Relaxed structures: Fd-3m ScNi2(111) on P63/mmc Mg(0001)

3 cells of ScNi2(111) on 7 of Mg(0001), with [1-21] along [5-4-10]; the film is strained by −0.7% and −0.7% in the plane and +0.6% along its normal. The learned potential PET-MAD placed the film on the substrate, for up to three pairs of terminations. DFT then relaxed up to 6 Å on each side of the interface, with the rest of the substrate held and the rest of the film rigid, and the same atoms of each slab alone.

The interface (35 Mg, 36 Ni and 18 Sc atoms), relaxed in r2SCAN+rVV10:
89
Lattice="-1.5709 8.1625 0 -6.2835 -5.4417 0 0 0 35.84" pbc="T T F"
Mg -6.283 -1.814 6.522
Mg -3.142 -1.814 6.522
Mg -4.713 0.907 6.522
Mg -1.571 0.907 6.522
Mg -6.283 3.628 6.522
Mg -3.142 3.628 6.522
Mg -1.571 6.349 6.522
Mg -6.282 -3.629 9.138
Mg -4.711 -0.908 9.138
Mg -1.57 -0.908 9.138
Mg -6.282 1.813 9.138
Mg -3.14 1.813 9.138
Mg -4.711 4.534 9.138
Mg -1.57 4.534 9.138
Mg -6.284 -1.814 11.735
Mg -3.142 -1.814 11.735
Mg -4.713 0.907 11.735
Mg -1.571 0.907 11.735
Mg -6.284 3.628 11.735
Mg -3.142 3.628 11.735
Mg -1.571 6.349 11.735
Mg -6.287 -3.621 14.284
Mg -1.599 -0.919 14.337
Mg -6.286 1.827 14.286
Mg -3.157 1.81 14.295
Mg -1.563 4.524 14.261
Mg -4.733 4.58 14.299
Mg -4.703 -0.899 14.353
Mg -1.494 0.921 16.842
Mg -3.189 3.643 16.785
Mg -1.528 6.26 16.794
Mg -6.32 -1.863 16.909
Mg -4.748 0.959 16.918
Mg -6.264 3.633 16.857
Mg -3.005 -1.721 17.378
Ni -6.687 -0.211 18.928
Ni -6.035 -4.256 18.969
Ni -5.069 -2.047 19.048
Ni -3.623 2.426 18.97
Ni -5.088 4.328 18.999
Ni -2.817 4.835 18.96
Ni -2.108 7.092 19.04
Ni -4.34 0.1 19.171
Ni -2.074 0.6 19.189
Sc -5.981 2.053 19.985
Sc -1.263 2.983 19.989
Sc -2.768 -1.629 20.432
Ni -4.888 -3.433 20.931
Ni -1.74 5.673 20.921
Ni -3.375 1.17 21.012
Sc -5.492 -0.667 21.418
Sc -0.669 0.296 21.435
Sc -3.851 3.769 21.395
Ni -6.207 -2.942 22.905
Ni -3.851 -2.502 22.903
Ni -3.07 -0.23 22.923
Ni -6.993 1.14 22.906
Ni -2.279 2.042 22.928
Ni -6.202 3.388 22.91
Ni -1.503 4.295 22.885
Ni -3.06 6.117 22.906
Ni -4.649 1.577 22.954
Sc -5.424 -0.683 24.38
Sc -0.712 0.224 24.38
Sc -3.854 3.852 24.38
Ni -2.804 -1.589 24.891
Ni -5.946 2.039 24.891
Ni -1.233 2.946 24.891
Sc -4.899 -3.403 25.341
Sc -3.329 1.131 25.341
Sc -1.758 5.666 25.341
Ni -6.47 -1.592 26.88
Ni -4.107 -1.138 26.88
Ni -1.758 -0.685 26.88
Ni -5.683 0.682 26.881
Ni -0.971 1.589 26.881
Ni -7.249 2.489 26.88
Ni -4.899 2.943 26.88
Ni -2.536 3.396 26.88
Ni -4.112 5.217 26.881
Sc -4.896 -3.407 28.257
Sc -3.325 1.128 28.257
Sc -1.754 5.662 28.257
Ni -5.42 -0.687 28.836
Ni -0.707 0.22 28.836
Ni -3.849 3.848 28.836
Sc -2.798 -1.592 29.347
Sc -5.94 2.036 29.347
Sc -1.228 2.943 29.347

The strained slab of Fd-3m ScNi2(111) alone (36 Ni and 18 Sc atoms), relaxed in r2SCAN+rVV10:
54
Lattice="-1.5709 8.1625 0 -6.2835 -5.4417 0 0 0 24" pbc="T T F"
Ni -5.964 -4.313 6.861
Ni -5.171 -2.025 6.861
Ni -6.729 -0.228 6.855
Ni -4.394 0.222 6.861
Ni -2.016 0.679 6.855
Ni -3.601 2.509 6.861
Ni -5.158 4.307 6.855
Ni -2.823 4.757 6.861
Ni -2.03 7.044 6.861
Sc -2.815 -1.583 7.997
Sc -5.956 2.044 7.996
Sc -1.243 2.951 7.996
Ni -4.903 -3.399 8.736
Ni -3.333 1.135 8.736
Ni -1.762 5.67 8.736
Sc -5.433 -0.677 9.198
Sc -0.719 0.23 9.198
Sc -3.861 3.858 9.198
Ni -6.215 -2.945 10.692
Ni -3.858 -2.489 10.691
Ni -3.074 -0.226 10.691
Ni -7 1.138 10.691
Ni -4.644 1.59 10.692
Ni -2.287 2.045 10.691
Ni -6.216 3.402 10.69
Ni -1.503 4.309 10.69
Ni -3.073 6.125 10.692
Sc -5.423 -0.681 12.158
Sc -0.71 0.226 12.158
Sc -3.852 3.854 12.158
Ni -2.803 -1.586 12.669
Ni -5.944 2.041 12.669
Ni -1.232 2.948 12.669
Sc -4.898 -3.401 13.119
Sc -3.327 1.134 13.119
Sc -1.756 5.669 13.119
Ni -6.469 -1.589 14.657
Ni -4.106 -1.136 14.658
Ni -1.756 -0.682 14.657
Ni -5.682 0.685 14.658
Ni -0.969 1.592 14.658
Ni -7.247 2.492 14.658
Ni -4.898 2.945 14.657
Ni -2.535 3.399 14.658
Ni -4.111 5.22 14.658
Sc -4.894 -3.405 16.035
Sc -3.323 1.13 16.035
Sc -1.752 5.665 16.035
Ni -5.418 -0.685 16.613
Ni -0.706 0.222 16.613
Ni -3.847 3.85 16.613
Sc -2.797 -1.589 17.125
Sc -5.939 2.038 17.125
Sc -1.226 2.945 17.125

The interface (35 Mg, 36 Ni and 18 Sc atoms), relaxed in r2SCAN+rVV10:
89
Lattice="-1.5709 8.1625 0 -6.2835 -5.4417 0 0 0 35.84" pbc="T T F"
Mg -6.283 -1.814 6.571
Mg -3.142 -1.814 6.571
Mg -4.713 0.907 6.571
Mg -1.571 0.907 6.571
Mg -6.283 3.628 6.571
Mg -3.142 3.628 6.571
Mg -1.571 6.349 6.571
Mg -6.282 -3.629 9.188
Mg -4.711 -0.908 9.188
Mg -1.57 -0.908 9.188
Mg -6.282 1.813 9.188
Mg -3.14 1.813 9.188
Mg -4.711 4.534 9.188
Mg -1.57 4.534 9.188
Mg -6.284 -1.814 11.785
Mg -3.142 -1.814 11.785
Mg -4.713 0.907 11.785
Mg -1.571 0.907 11.785
Mg -6.284 3.628 11.785
Mg -3.142 3.628 11.785
Mg -1.571 6.349 11.785
Mg -4.759 -0.875 14.256
Mg -1.601 -0.931 14.265
Mg -3.11 1.831 14.253
Mg -6.249 -3.574 14.417
Mg -6.364 1.856 14.416
Mg -4.717 4.471 14.421
Mg -1.58 4.546 14.364
Mg -4.544 1.017 16.714
Mg -3.344 -1.73 16.75
Mg -1.539 0.682 16.765
Mg -6.246 -1.642 17.045
Mg -2.992 3.49 17.049
Mg -1.724 6.285 17.038
Mg -6.255 3.631 17.297
Sc -5.821 0.948 19.282
Sc -0.912 1.882 19.301
Sc -4.101 5.356 19.285
Ni -5.092 -1.847 19.395
Ni -3.715 2.663 19.422
Ni -2.061 7.373 19.401
Sc -3.092 0.008 19.979
Sc -1.513 4.532 20.105
Sc -6.214 3.637 20.338
Ni -6.217 -2.687 21.53
Ni -3.87 -2.24 21.524
Ni -5.436 -0.455 21.477
Ni -0.742 0.455 21.532
Ni -7.046 1.365 21.527
Ni -4.647 1.809 21.532
Ni -2.317 2.273 21.485
Ni -3.854 4.068 21.53
Ni -3.08 6.37 21.481
Sc -3.086 0.008 22.976
Sc -1.518 4.543 23.032
Sc -6.226 3.637 23.141
Ni -5.71 0.899 23.5
Ni -0.999 1.831 23.5
Ni -4.122 5.455 23.5
Sc -5.169 -1.787 24.014
Sc -3.59 2.711 24.018
Sc -2.052 7.258 24.017
Ni -5.973 -4.07 25.473
Ni -2.826 -1.356 25.474
Ni -6.752 0.013 25.477
Ni -4.402 0.465 25.473
Ni -2.039 0.92 25.477
Ni -5.968 2.272 25.474
Ni -1.255 3.179 25.474
Ni -5.181 4.548 25.477
Ni -2.832 5 25.473
Sc -5.186 -1.807 26.983
Sc -3.615 2.728 26.983
Sc -2.044 7.263 26.983
Ni -3.091 0.008 27.413
Ni -6.233 3.636 27.413
Ni -1.52 4.543 27.413
Sc -5.71 0.913 28.165
Sc -0.998 1.82 28.165
Sc -4.139 5.448 28.165
Ni -4.928 -3.151 29.301
Ni -6.48 -1.361 29.301
Ni -4.152 -0.911 29.3
Ni -1.767 -0.454 29.301
Ni -3.357 1.383 29.301
Ni -7.294 2.716 29.3
Ni -4.909 3.174 29.301
Ni -2.582 3.623 29.3
Ni -1.786 5.918 29.301

The strained slab of Fd-3m ScNi2(111) alone (36 Ni and 18 Sc atoms), relaxed in r2SCAN+rVV10:
54
Lattice="-1.5709 8.1625 0 -6.2835 -5.4417 0 0 0 24" pbc="T T F"
Sc -5.678 0.908 6.822
Sc -0.965 1.814 6.823
Sc -4.106 5.441 6.822
Ni -5.158 -1.813 7.375
Ni -3.587 2.722 7.375
Ni -2.015 7.256 7.375
Sc -3.064 0.002 7.981
Sc -6.206 3.63 7.982
Sc -1.493 4.537 7.981
Ni -6.229 -2.72 9.332
Ni -3.859 -2.262 9.338
Ni -5.438 -0.436 9.331
Ni -0.726 0.471 9.331
Ni -7.001 1.366 9.338
Ni -4.659 1.815 9.331
Ni -2.288 2.272 9.338
Ni -3.867 4.098 9.331
Ni -3.088 6.349 9.331
Sc -3.084 0.009 10.873
Sc -6.226 3.637 10.874
Sc -1.514 4.544 10.873
Ni -5.7 0.914 11.332
Ni -0.987 1.821 11.332
Ni -4.129 5.449 11.332
Sc -5.173 -1.806 11.814
Sc -3.602 2.728 11.814
Sc -2.032 7.263 11.814
Ni -5.972 -4.069 13.297
Ni -2.825 -1.354 13.298
Ni -6.75 0.014 13.301
Ni -4.401 0.466 13.297
Ni -2.038 0.921 13.301
Ni -5.966 2.273 13.298
Ni -1.254 3.18 13.298
Ni -5.179 4.549 13.301
Ni -2.83 5.001 13.297
Sc -5.185 -1.805 14.807
Sc -3.614 2.729 14.807
Sc -2.043 7.264 14.807
Ni -3.09 0.009 15.237
Ni -6.232 3.637 15.237
Ni -1.519 4.544 15.237
Sc -5.709 0.914 15.989
Sc -0.996 1.821 15.989
Sc -4.138 5.449 15.989
Ni -4.927 -3.15 17.125
Ni -6.479 -1.36 17.125
Ni -4.151 -0.91 17.124
Ni -1.766 -0.453 17.125
Ni -3.356 1.384 17.125
Ni -7.293 2.717 17.124
Ni -4.908 3.175 17.125
Ni -2.58 3.624 17.124
Ni -1.785 5.919 17.125

The interface (35 Mg, 36 Ni and 18 Sc atoms), relaxed in r2SCAN+rVV10:
89
Lattice="-1.5709 8.1625 0 -6.2835 -5.4417 0 0 0 36" pbc="T T F"
Mg -6.283 -1.814 6.532
Mg -3.142 -1.814 6.532
Mg -4.713 0.907 6.532
Mg -1.571 0.907 6.532
Mg -6.283 3.628 6.532
Mg -3.142 3.628 6.532
Mg -1.571 6.349 6.532
Mg -6.282 -3.629 9.148
Mg -4.711 -0.908 9.148
Mg -1.57 -0.908 9.148
Mg -6.282 1.813 9.148
Mg -3.14 1.813 9.148
Mg -4.711 4.534 9.148
Mg -1.57 4.534 9.148
Mg -6.284 -1.814 11.745
Mg -3.142 -1.814 11.745
Mg -4.713 0.907 11.745
Mg -1.571 0.907 11.745
Mg -6.284 3.628 11.745
Mg -3.142 3.628 11.745
Mg -1.571 6.349 11.745
Mg -5.949 -3.482 14.122
Mg -1.622 -1.136 14.126
Mg -3.392 2.013 14.121
Mg -6.429 1.83 14.546
Mg -1.501 4.436 14.496
Mg -4.663 -0.736 14.555
Mg -4.67 4.585 15.368
Mg -1.523 0.998 15.934
Mg -5.695 -2.573 17.162
Mg -4.181 1.879 17.179
Mg -2.509 6.4 17.15
Mg -3.519 -0.824 17.394
Mg -6.786 2.892 17.393
Mg -2.08 3.646 17.402
Sc -6.227 0.086 18.426
Sc -4.648 4.629 18.571
Sc -1.509 0.996 18.729
Ni -4.658 -1.716 19.725
Ni -5.431 2.348 19.712
Ni -0.709 3.286 19.748
Ni -2.28 5.086 19.724
Ni -5.416 -3.986 19.786
Ni -2.292 -1.286 19.778
Ni -3.892 0.543 19.757
Ni -3.09 2.823 19.791
Ni -1.49 7.327 19.75
Sc -6.221 0.094 21.311
Sc -4.648 4.629 21.385
Sc -1.503 1 21.467
Ni -5.697 -2.619 21.718
Ni -4.133 1.904 21.72
Ni -2.55 6.442 21.717
Sc -3.61 -0.818 22.199
Sc -6.724 2.799 22.198
Sc -2.019 3.736 22.198
Ni -4.389 -3.078 23.711
Ni -5.955 -1.264 23.706
Ni -1.24 -0.37 23.725
Ni -5.171 1 23.709
Ni -2.825 1.458 23.72
Ni -0.449 1.917 23.725
Ni -4.386 3.264 23.714
Ni -3.594 5.538 23.714
Ni -1.242 5.99 23.705
Sc -3.604 -0.811 25.205
Sc -6.746 2.817 25.205
Sc -2.033 3.723 25.205
Ni -6.224 0.096 25.677
Ni -1.511 1.003 25.677
Ni -4.653 4.631 25.677
Sc -5.699 -2.626 26.186
Sc -4.128 1.909 26.186
Sc -2.557 6.444 26.186
Ni -3.341 -2.171 27.628
Ni -4.914 -0.357 27.63
Ni -2.559 0.096 27.628
Ni -0.202 0.55 27.63
Ni -6.483 1.457 27.628
Ni -1.771 2.364 27.628
Ni -5.7 3.724 27.628
Ni -3.343 4.178 27.63
Ni -0.988 4.631 27.628
Sc -5.695 -2.627 29.149
Sc -4.124 1.908 29.149
Sc -2.553 6.443 29.149
Ni -3.601 -0.809 29.518
Ni -6.743 2.819 29.518
Ni -2.03 3.726 29.518

The strained slab of Fd-3m ScNi2(111) alone (36 Ni and 18 Sc atoms), relaxed in r2SCAN+rVV10:
54
Lattice="-1.5709 8.1625 0 -6.2835 -5.4417 0 0 0 25.6" pbc="T T F"
Sc -6.196 0.098 7.28
Sc -1.483 1.005 7.28
Sc -4.625 4.632 7.28
Ni -5.407 -4.002 8.598
Ni -4.612 -1.702 8.598
Ni -2.283 -1.258 8.585
Ni -3.836 0.533 8.598
Ni -5.425 2.369 8.585
Ni -3.041 2.832 8.598
Ni -0.713 3.276 8.585
Ni -2.265 5.068 8.598
Ni -1.47 7.367 8.598
Sc -6.204 0.101 10.111
Sc -1.491 1.008 10.111
Sc -4.633 4.636 10.111
Ni -5.683 -2.619 10.53
Ni -4.112 1.915 10.53
Ni -2.541 6.45 10.53
Sc -3.581 -0.808 11.063
Sc -6.723 2.82 11.063
Sc -2.01 3.727 11.063
Ni -4.375 -3.072 12.523
Ni -5.941 -1.263 12.526
Ni -1.228 -0.356 12.526
Ni -5.154 1.01 12.526
Ni -2.804 1.463 12.523
Ni -0.441 1.917 12.526
Ni -4.37 3.272 12.526
Ni -3.583 5.544 12.526
Ni -1.234 5.997 12.523
Sc -3.59 -0.805 14.022
Sc -6.731 2.822 14.022
Sc -2.019 3.729 14.022
Ni -6.209 0.102 14.494
Ni -1.497 1.009 14.494
Ni -4.638 4.637 14.494
Sc -5.685 -2.62 15.004
Sc -4.114 1.915 15.004
Sc -2.543 6.45 15.004
Ni -3.327 -2.165 16.446
Ni -4.9 -0.351 16.447
Ni -2.544 0.102 16.445
Ni -0.187 0.556 16.447
Ni -6.469 1.463 16.446
Ni -1.756 2.37 16.446
Ni -5.686 3.73 16.445
Ni -3.329 4.184 16.447
Ni -0.973 4.637 16.445
Sc -5.68 -2.621 17.966
Sc -4.109 1.914 17.966
Sc -2.539 6.449 17.966
Ni -3.587 -0.803 18.335
Ni -6.728 2.825 18.335
Ni -2.016 3.732 18.335
